Relaxed surfaces of RbAu3Ag2 (Cmmm)

Miller indices refer to the conventional cell with roughly a = 5.9 Å, b = 10.1 Å, c = 4.5 Å. A slab's termination, or an adsorbate's site, needn't be the most stable one. Unless it was free, the lattice is the bulk crystal's, which may come from another functional.

A (110) slab (12 Ag, 18 Au and 6 Rb atoms), relaxed in r2SCAN:
36
Lattice="7.396 0 0 2.0734 7.0994 0 0 0 31.2109" pbc="T T F"
Rb 7.093 5.213 7.923
Ag 3.393 5.303 8.198
Au 0.066 0.088 9.751
Au 4.679 3.463 9.784
Ag 4.925 0.841 10.498
Ag 2.16 4.458 10.522
Au 4.65 6.203 10.52
Au 7.187 2.667 10.569
Au 2.37 1.781 11.102
Au 7.09 5.307 11.405
Ag 3.651 0.046 13.04
Ag 1.106 3.519 13.047
Rb 0.032 0.034 13.076
Rb 4.716 3.527 13.06
Au 7.116 5.335 14.704
Au 2.397 1.797 14.82
Au 4.912 0.876 15.595
Ag 7.264 2.673 15.605
Au 2.219 4.471 15.616
Ag 4.602 6.223 15.605
Au 4.734 3.549 16.391
Au 0.015 0.012 16.507
Rb 7.099 5.313 18.135
Rb 2.415 1.819 18.15
Ag 6.026 1.828 18.164
Ag 3.48 5.3 18.171
Au 0.041 0.039 19.806
Au 4.761 3.566 20.109
Au 7.34 2.68 20.642
Ag 4.972 0.888 20.689
Ag 2.206 4.506 20.713
Au 4.555 6.243 20.691
Au 2.452 1.883 21.427
Au 7.065 5.258 21.46
Ag 3.738 0.043 23.013
Rb 7.434 0.133 23.288

A (110) slab (6 Ag, 9 Au and 3 Rb atoms), relaxed in r2SCAN with the first 6 atoms held:
18
Lattice="4.4366 0 0 0 5.9176 0 0 0 29.5055" pbc="T T F"
Au 0 2.978 13.054
Ag 2.218 1.498 13.9
Au 2.218 4.456 13.9
Au 0 0.017 14.746
Ag 2.218 0.036 16.452
Rb 0 2.995 16.452
Au 0 0.018 8.218
Ag 2.218 4.426 8.755
Au 2.218 1.441 8.857
Au 0 2.943 9.475
Ag 2.218 2.974 11.313
Rb 0 5.916 11.386
Au 0 0.057 18.213
Au 2.218 1.521 18.998
Ag 2.218 4.499 19.007
Au 0 3 19.849
Ag 2.218 3.04 21.457
Rb 0 0.083 21.767

A (010) slab (12 Ag, 18 Au and 6 Rb atoms), relaxed in r2SCAN:
36
Lattice="7.3669 0 0 2.0232 7.0836 0 0 0 31.3059" pbc="T T F"
Rb 0.005 0.003 7.803
Au 3.691 0.011 8.176
Au 7.017 5.235 9.747
Au 2.374 1.853 9.755
Ag 4.931 0.909 10.494
Ag 4.464 6.178 10.495
Ag 7.238 2.645 10.55
Ag 2.148 4.442 10.559
Au 4.693 3.542 11.258
Au 0.002 0.002 11.383
Rb 2.361 1.777 13.098
Au 5.99 1.773 13.081
Au 3.392 5.307 13.081
Rb 7.027 5.308 13.085
Au 4.701 3.549 14.804
Au 9.387 7.079 14.763
Ag 7.212 2.645 15.64
Ag 4.857 0.885 15.653
Ag 2.185 4.427 15.653
Ag 4.525 6.209 15.666
Au 2.351 1.775 16.543
Au 7.036 5.305 16.502
Rb 4.71 3.547 18.22
Au 8.345 3.547 18.224
Au 5.747 7.081 18.225
Rb 9.377 7.078 18.208
Au 2.346 1.769 19.923
Au 7.045 5.312 20.048
Ag 2.223 4.413 20.746
Ag 4.784 0.862 20.812
Ag 7.274 2.676 20.81
Ag 4.5 6.21 20.756
Au 4.721 3.62 21.559
Au 9.364 7.002 21.551
Au 6.023 1.76 23.13
Rb 2.342 1.768 23.502

A (041) slab (20 Ag, 30 Au and 10 Rb atoms), relaxed in r2SCAN:
60
Lattice="10.6654 0 0 3.243 11.3063 0 0 0 27.0115" pbc="T T F"
Rb 10.528 0.063 7.659
Au 5.079 1.601 8.952
Rb 4.539 4.823 8.967
Au 6.73 7.258 9.009
Au 2.422 2.191 9.114
Au 4.16 8.175 9.107
Ag 7.789 2.406 9.233
Ag 8.594 5.138 9.227
Ag 9.491 8.016 9.204
Ag 10.264 10.798 9.212
Au 10.46 3.104 9.423
Au 12.137 8.783 9.397
Rb 6.823 10.29 10.055
Au 8.98 0.497 10.942
Au 10.624 6.118 10.895
Ag 1.762 4.081 11.212
Ag 2.582 6.902 11.211
Ag 0.974 1.257 11.299
Ag 3.421 9.737 11.297
Au 6.323 1.235 11.386
Au 8.01 6.893 11.442
Au 5.243 7.534 11.636
Au 3.686 2.15 11.676
Rb 8.968 3.58 12.423
Rb 10.635 9.152 12.418
Au 3.728 5.027 12.904
Au 5.279 10.743 13.099
Ag 4.706 0.18 13.506
Au 10.038 0.18 13.506
Ag 5.566 3.006 13.541
Ag 6.327 5.833 13.506
Au 11.66 5.833 13.506
Ag 7.088 8.66 13.471
Au 7.376 0.923 13.913
Au 8.926 6.639 14.108
Rb 2.019 2.514 14.593
Rb 3.686 8.086 14.588
Au 8.968 9.516 15.335
Au 7.412 4.132 15.375
Au 4.644 4.773 15.569
Au 6.331 10.431 15.625
Ag 9.233 1.929 15.715
Ag 11.68 10.409 15.713
Ag 10.072 4.765 15.8
Ag 10.893 7.585 15.8
Au 2.03 5.548 16.116
Au 3.674 11.169 16.07
Rb 5.831 1.376 16.956
Au 11.182 2.883 17.614
Au 12.859 8.563 17.589
Ag 2.391 0.868 17.799
Ag 3.163 3.65 17.808
Ag 4.06 6.528 17.784
Ag 4.865 9.26 17.778
Au 8.494 3.491 17.905
Au 10.232 9.475 17.897
Au 5.924 4.408 18.003
Rb 8.115 6.843 18.044
Au 7.575 10.065 18.059
Rb 9.548 0.297 19.353

A (201) slab (20 Ag, 30 Au and 10 Rb atoms), relaxed in r2SCAN:
60
Lattice="7.396 0 0 -0.5297 14.7825 0 0 0 28.1553" pbc="T T F"
Rb 2.267 12.087 8.493
Au -0.237 14.483 8.457
Rb 2.419 4.811 8.662
Ag 2.558 1.027 9.232
Ag 6.043 4.747 9.246
Au 4.927 7.237 9.225
Ag 2.391 8.555 9.236
Ag 5.958 12.141 9.223
Au 0.067 2.317 9.25
Au -0.124 9.589 9.254
Au 4.556 14.57 9.301
Au 4.849 2.398 10.339
Au 4.693 9.814 10.308
Au 2.386 2.556 11.583
Ag 7.236 3.721 11.625
Au 4.657 4.885 11.629
Rb -0.247 7.381 11.634
Ag 3.44 7.422 11.623
Au 2.175 9.966 11.599
Ag 6.995 11.112 11.642
Au 4.393 12.284 11.561
Ag 3.632 0 11.65
Rb 7.358 0.032 11.73
Au 2.188 5.022 12.814
Au 1.942 12.399 12.853
Au 2.364 0.096 14.105
Ag 1.037 2.568 14.078
Rb 4.735 2.568 14.078
Au 7.105 5.04 14.05
Ag 4.605 6.292 14.082
Au 2.094 7.506 14.058
Ag 0.772 9.959 14.078
Rb 4.47 9.959 14.078
Au 6.846 12.412 14.097
Ag 4.335 13.626 14.073
Au 7.281 0.114 15.341
Au 6.998 7.519 15.302
Rb 2.112 5.103 16.425
Au 4.813 0.251 16.527
Ag 2.234 1.414 16.53
Ag 5.837 5.135 16.505
Ag 1.944 8.806 16.514
Rb 1.791 12.537 16.521
Ag 5.499 12.496 16.532
Au 7.084 2.58 16.572
Au 4.546 7.634 16.594
Au 6.765 9.952 16.557
Au 4.621 2.737 17.816
Au 4.247 10.104 17.847
Ag 3.427 0.388 18.909
Au 2.007 2.819 18.905
Ag 6.911 4.108 18.923
Au 4.384 5.348 18.854
Ag 2.982 7.776 18.932
Au 1.668 10.329 18.901
Ag 6.549 11.363 18.919
Au 4.013 12.681 18.931
Rb 7.051 0.324 19.493
Au 1.781 5.435 19.699
Rb 6.673 7.831 19.663

A (221) slab (20 Ag, 30 Au and 10 Rb atoms), relaxed in r2SCAN:
60
Lattice="10.6654 0 0 -3.3237 11.3589 0 0 0 26.9601" pbc="T T F"
Rb 6.971 11.22 7.647
Au 1.892 9.774 8.844
Au 3.556 4.033 8.902
Ag 0.922 3.307 9.121
Ag 5.385 6.218 9.135
Ag -0.754 9.114 9.134
Ag 7.055 0.559 9.174
Au 6.239 3.272 9.212
Au 4.569 8.948 9.195
Au 8.894 2.622 9.443
Au 7.227 8.264 9.472
Rb 1.772 6.666 9.649
Rb 3.643 1.032 10.01
Au 7.418 5.258 10.789
Au 5.685 10.911 10.911
Ag 0.198 1.611 11.23
Au -0.64 4.46 11.243
Ag -1.474 7.3 11.218
Au -2.31 10.164 11.229
Ag 3.046 10.131 11.348
Ag 4.76 4.503 11.37
Au 2.03 3.744 11.643
Au 0.359 9.333 11.697
Rb 7.397 2.202 12.387
Rb 5.714 7.824 12.397
Au 0.452 6.327 12.941
Au 2.074 0.603 13.036
Ag 3.872 2.704 13.468
Au 3.064 5.54 13.48
Ag 8.397 5.54 13.48
Ag 2.256 8.375 13.492
Au 1.402 11.219 13.48
Ag 6.735 11.219 13.48
Au 4.054 10.476 13.924
Au 5.675 4.753 14.019
Rb 0.414 3.255 14.563
Rb -1.269 8.877 14.573
Au 5.769 1.746 15.263
Au 4.098 7.335 15.317
Ag 3.082 0.949 15.613
Ag 1.368 6.577 15.59
Au 8.438 0.916 15.731
Ag 7.602 3.779 15.742
Au 6.768 6.62 15.717
Ag 5.93 9.469 15.73
Au 0.443 0.169 16.049
Au -1.29 5.821 16.171
Rb 2.485 10.048 16.95
Rb 4.356 4.413 17.311
Au 9.566 2.816 17.488
Au 7.899 8.458 17.517
Au -0.112 7.807 17.748
Ag 6.882 1.966 17.827
Au 1.559 2.131 17.765
Ag 0.743 4.861 17.825
Ag 5.206 7.772 17.839
Ag -0.927 10.521 17.786
Au 4.235 1.306 18.116
Au 2.572 7.046 18.058
Rb 6.499 11.218 19.313

A (131) slab (20 Ag, 30 Au and 10 Rb atoms), relaxed in r2SCAN:
60
Lattice="7.3669 0 0 -0.6486 14.7778 0 0 0 28.2077" pbc="T T F"
Ag 7.171 0.243 8.329
Rb 4.49 2.709 8.425
Rb 4.358 10.011 8.573
Au 6.629 12.46 9.221
Au 0.84 2.608 9.27
Au 6.8 5.03 9.288
Ag 4.393 6.284 9.274
Au 1.947 7.695 9.271
Au 0.66 10.066 9.25
Ag 4.217 13.813 9.296
Au 2.336 0.282 9.355
Ag 2.081 5.028 10.294
Ag 1.875 12.43 10.332
Au 2.491 2.565 11.57
Au 4.612 4.817 11.615
Rb 6.99 7.435 11.572
Au 2.135 9.929 11.612
Ag -0.477 11.098 11.642
Au 4.323 12.243 11.624
Rb 0.024 0.011 11.726
Au 3.725 0.019 11.713
Ag -0.153 3.68 11.699
Au 3.334 7.367 11.662
Ag 4.576 9.774 12.841
Ag 4.905 2.39 12.897
Au 4.679 7.263 14.046
Ag 2.515 1.165 14.11
Rb 2.348 4.842 14.104
Au 6.031 4.842 14.104
Ag 2.18 8.519 14.097
Au -0.31 9.792 14.07
Rb 2.023 12.231 14.104
Au 5.707 12.231 14.104
Au 4.356 14.67 14.137
Au 0.016 2.422 14.162
Ag -0.21 7.295 15.311
Ag -0.53 14.688 15.367
Au 1.361 2.317 16.546
Ag 4.848 6.005 16.509
Au 0.97 9.666 16.494
Rb 4.671 9.674 16.482
Rb 5.072 2.249 16.636
Au 0.083 4.868 16.593
Au 2.204 7.12 16.638
Au -0.277 12.219 16.584
Ag 4.524 13.365 16.566
Au 1.911 14.534 16.596
Ag 2.614 4.656 17.913
Ag 2.171 12.032 17.876
Au 2.748 1.989 18.937
Ag 0.302 3.401 18.934
Au 5.262 4.654 18.92
Au 3.855 7.077 18.938
Au 2.359 9.403 18.853
Ag -0.171 10.649 18.911
Au 4.784 12.002 18.987
Au 3.386 14.396 18.957
Rb -0.311 14.451 19.635
Rb 0.205 6.976 19.783
Ag 4.891 9.441 19.879

A (130) slab (20 Ag, 30 Au and 10 Rb atoms), relaxed in r2SCAN:
60
Lattice="8.8731 0 0 0 10.2075 0 0 0 30.6936" pbc="T T F"
Ag 6.655 7.368 8.135
Au 2.218 2.565 8.206
Rb 0.046 10.161 9.1
Rb 4.391 10.161 9.1
Ag 2.218 5.129 9.38
Au 4.461 3.45 9.547
Au 8.848 3.45 9.547
Ag 6.655 5.007 9.528
Au 0.02 6.685 9.572
Au 4.417 6.685 9.572
Ag 6.655 2.538 10.943
Au 2.218 7.604 10.913
Au 6.655 7.722 10.909
Ag 2.218 2.478 10.969
Ag 6.655 0 12.348
Au 0.009 8.534 12.297
Au 4.427 8.534 12.297
Au 4.444 1.651 12.365
Au 8.866 1.651 12.365
Ag 2.218 10.183 12.367
Rb 0.009 5.086 12.453
Rb 4.427 5.086 12.453
Ag 6.655 7.675 13.847
Au 2.218 2.517 13.881
Au 6.655 2.505 13.895
Ag 2.218 7.687 13.867
Rb 0 0 15.347
Rb 4.437 0 15.347
Au 0.001 3.392 15.343
Au 4.435 3.392 15.343
Ag 2.218 5.106 15.34
Ag 6.655 5.102 15.354
Au 4.438 6.815 15.35
Au 8.872 6.815 15.35
Ag 2.218 2.532 16.846
Ag 6.655 2.521 16.826
Au 2.218 7.703 16.799
Au 6.655 7.69 16.812
Rb 4.446 5.121 18.241
Rb 8.864 5.121 18.241
Ag 2.218 0 18.346
Ag 6.655 0.024 18.327
Au 0.007 8.557 18.328
Au 4.429 8.557 18.328
Au 4.446 1.674 18.396
Au 8.864 1.674 18.396
Ag 6.655 7.729 19.725
Au 2.218 2.486 19.784
Au 6.655 2.603 19.781
Ag 2.218 7.669 19.751
Au 4.456 3.522 21.121
Au 8.853 3.522 21.121
Au 0.025 6.758 21.147
Au 4.412 6.758 21.147
Ag 2.218 5.2 21.166
Ag 6.655 5.078 21.314
Rb 4.483 0.046 21.594
Rb 8.827 0.046 21.594
Au 6.655 7.643 22.487
Ag 2.218 2.84 22.558

A (100) slab (10 Ag, 15 Au and 5 Rb atoms), relaxed in r2SCAN:
30
Lattice="4.4366 0 0 0 10.2706 0 0 0 30.6028" pbc="T T F"
Ag 2.218 7.485 8.053
Rb 0 0.084 9.101
Au 0 6.768 9.439
Au 2.218 5.097 9.606
Au 0 3.548 9.688
Ag 2.218 2.537 10.895
Ag 2.218 7.739 10.874
Au 2.218 0.009 12.309
Au 0 1.668 12.291
Au 0 8.617 12.285
Rb 0 5.169 12.461
Ag 2.218 2.536 13.836
Ag 2.218 7.757 13.821
Rb 0 0.016 15.301
Au 0 3.422 15.301
Au 2.218 5.15 15.301
Au 0 6.893 15.301
Ag 2.218 2.536 16.767
Ag 2.218 7.757 16.782
Rb 0 5.169 18.142
Au 2.218 0.009 18.294
Au 0 1.668 18.312
Au 0 8.617 18.318
Ag 2.218 2.537 19.708
Ag 2.218 7.739 19.729
Au 0 3.548 20.914
Au 2.218 5.097 20.997
Au 0 6.768 21.164
Rb 0 0.084 21.501
Ag 2.218 7.485 22.55
